Relaxed crystal structures

Zr4InN (P2/m), relaxed in r2SCAN:
{"group": "P2/m", "cell": {"a": 5.48, "b": 3.281, "c": 13.219, "beta": 98.47}, "sites": [["Zr", "1a", 0, 0, 0], ["Zr", "1e", 0.5, 0.5, 0], ["Zr", "2m", 0.1419, 0, 0.4011], ["Zr", "2m", 0.4487, 0, 0.2124], ["Zr", "2n", 0.0712, 0.5, 0.8059], ["In", "2n", 0.3461, 0.5, 0.6002], ["N", "2m", 0.29, 0, 0.8992]]}

Ti2VIn (P4/mmm), relaxed in r2SCAN:
{"group": "P4/mmm", "cell": {"a": 3.295, "c": 6.407}, "sites": [["Ti", "2g", 0, 0, 0.2176], ["V", "1c", 0.5, 0.5, 0], ["In", "1d", 0.5, 0.5, 0.5]]}

Ti2VIn (Cmcm), relaxed in r2SCAN:
{"group": "Cmcm", "cell": {"a": 6.119, "b": 9.825, "c": 4.687}, "sites": [["In", "4c", 0, 0.1679, 0.25], ["V", "4c", 0, 0.635, 0.25], ["Ti", "8g", 0.2448, 0.9103, 0.25]]}

Ca2CuIn3 (P3m1), relaxed in r2SCAN:
{"group": "P3m1", "cell": {"a": 4.78, "c": 7.571}, "sites": [["Ca", "1a", 0, 0, 0.26], ["Ca", "1a", 0, 0, 0.7258], ["In", "1b", "1/3", "2/3", 0.0446], ["Cu", "1b", "1/3", "2/3", 0.459], ["In", "1c", "2/3", "1/3", 0.5015], ["In", "1c", "2/3", "1/3", 0.9498]]}
